Relaxed surfaces of Cu2GeTeS2 (Imm2)

Miller indices refer to the conventional cell with roughly a = 4.0 Å, b = 11.6 Å, c = 5.5 Å. A slab's termination, or an adsorbate's site, needn't be the most stable one. Unless it was free, the lattice is the bulk crystal's, which may come from another functional.

A (101) slab (10 Cu, 5 Ge, 10 S and 5 Te atoms), relaxed in r2SCAN with the first 6 atoms held:
30
Lattice="6.6667 0 0 -3.1968 5.8502 0 0 0 28.0132" pbc="T T F"
Cu 5.431 2.067 13.549
Cu -0.79 5.757 13.549
Ge 2.12 3.575 13.826
Te 3.423 5.772 14.426
S 3.343 1.803 14.465
S -0.021 3.798 14.465
Ge 3.243 5.467 6.819
Te 1.077 1.815 7.912
Cu 3.593 1.907 7.915
Cu -0.049 4.068 7.915
S 4.448 3.905 8.105
S 1.294 5.776 8.105
Cu 4.306 0.14 10.371
Cu -1.942 3.846 10.371
Ge 0.967 1.631 10.531
Te 2.27 3.828 11.222
S 5.518 1.884 11.269
S -0.992 5.745 11.269
Cu 3.553 1.807 16.765
Cu -0.118 3.984 16.765
Ge 3.279 5.529 17.052
Te 1.107 1.866 17.625
S 4.469 3.714 17.655
S 1.116 5.703 17.655
Cu 4.582 3.719 20.008
Cu 1.066 5.804 20.008
Ge 0.988 1.667 20.276
S 5.468 1.752 20.755
S -1.084 5.639 20.755
Te 2.234 3.767 21.13

A (010) slab (6 Cu, 3 Ge, 6 S and 3 Te atoms), relaxed in r2SCAN:
18
Lattice="3.934 0 0 0 5.5487 0 0 0 29.9628" pbc="T T F"
S 1.967 4.33 7.279
Cu 0 5.251 7.608
Te 0 1.591 9.259
Ge 1.967 3.313 9.254
S 1.967 4.41 11.216
Cu 0 0.047 11.361
Cu 1.967 2.814 12.865
S 0 1.63 13.028
Ge 0 0.523 14.981
Te 1.967 4.338 14.981
S 0 1.63 16.935
Cu 1.967 2.814 17.098
Cu 0 0.047 18.601
S 1.967 4.41 18.747
Te 0 1.591 20.704
Ge 1.967 3.313 20.709
Cu 0 5.251 22.355
S 1.967 4.33 22.684

A (011) slab (12 Cu, 6 Ge, 12 S and 6 Te atoms), relaxed in r2SCAN with the first 16 atoms held:
36
Lattice="6.6667 0 0 -2.3215 7.5177 0 0 0 29.2444" pbc="T T F"
Cu 5.421 1.674 12.125
Cu 4.26 5.433 12.125
Te 1.207 2.431 12.569
Te 0.047 6.19 12.569
Ge 2.51 0.775 14.133
Ge 1.35 4.534 14.133
S 4.652 1.436 14.274
S 3.491 5.195 14.274
Cu 4.706 3.512 15.275
Cu 3.545 7.271 15.275
S 1.288 0.398 15.978
S 0.127 4.157 15.978
Cu 1.064 2.387 17.12
Cu -0.097 6.146 17.12
Te 3.516 3.145 17.564
Te 2.356 6.903 17.564
Te 5.788 1.805 7.39
Te 4.454 5.464 7.487
Cu 3.613 1.133 8.174
Ge -2.211 7.502 9.044
Ge -0.903 3.89 9.082
S 1.21 4.485 9.224
S 2.166 0.68 9.632
Cu 2.409 2.902 10.295
Cu 1.247 6.477 10.265
S 4.527 3.446 10.928
S 3.295 7.203 10.94
Ge 4.784 1.483 19.146
Ge 3.615 5.228 19.146
S 0.256 2.137 19.318
S -0.907 5.897 19.318
Cu 1.665 0.506 19.936
Cu 0.497 4.279 19.938
S 3.535 1.252 20.985
S 2.46 4.718 20.99
Cu 1.796 6.732 21.135

A (112) slab (10 Cu, 5 Ge, 10 S and 5 Te atoms), relaxed in r2SCAN with the first 10 atoms held:
30
Lattice="6.6667 0 0 -2.0361 8.4411 0 0 0 24.7013" pbc="T T F"
Cu -0.79 7.765 10.772
S 2.182 1.427 10.899
Te 3.423 8.113 11.578
Ge 2.12 5.853 11.859
Cu 5.431 4.353 12.175
S -0.021 6.302 12.364
Cu 2.406 2.354 12.996
S 3.343 4.457 13.123
Te -0.047 2.702 13.803
Ge 5.317 0.442 14.083
Te 1.051 2.061 7.041
Ge 4.361 8.209 7.128
S 4.361 0.415 7.85
Cu 1.061 7.214 8.46
S -1.1 6.919 8.679
Cu 4.752 4.979 9.268
Te 2.219 5.08 9.323
Ge 0.965 2.739 9.498
Cu 4.24 1.271 9.929
S 5.52 3.164 10.207
S 3.155 0.829 14.545
Cu -0.026 7.236 14.504
S 4.444 7.312 15.224
Cu 3.398 5.195 15.349
Cu 2.962 2.188 16.316
Ge -0.138 3.598 16.32
Te 1.098 5.846 16.341
Cu 0.542 0.369 16.564
S 4.381 3.813 16.848
S 1.076 2.17 17.572
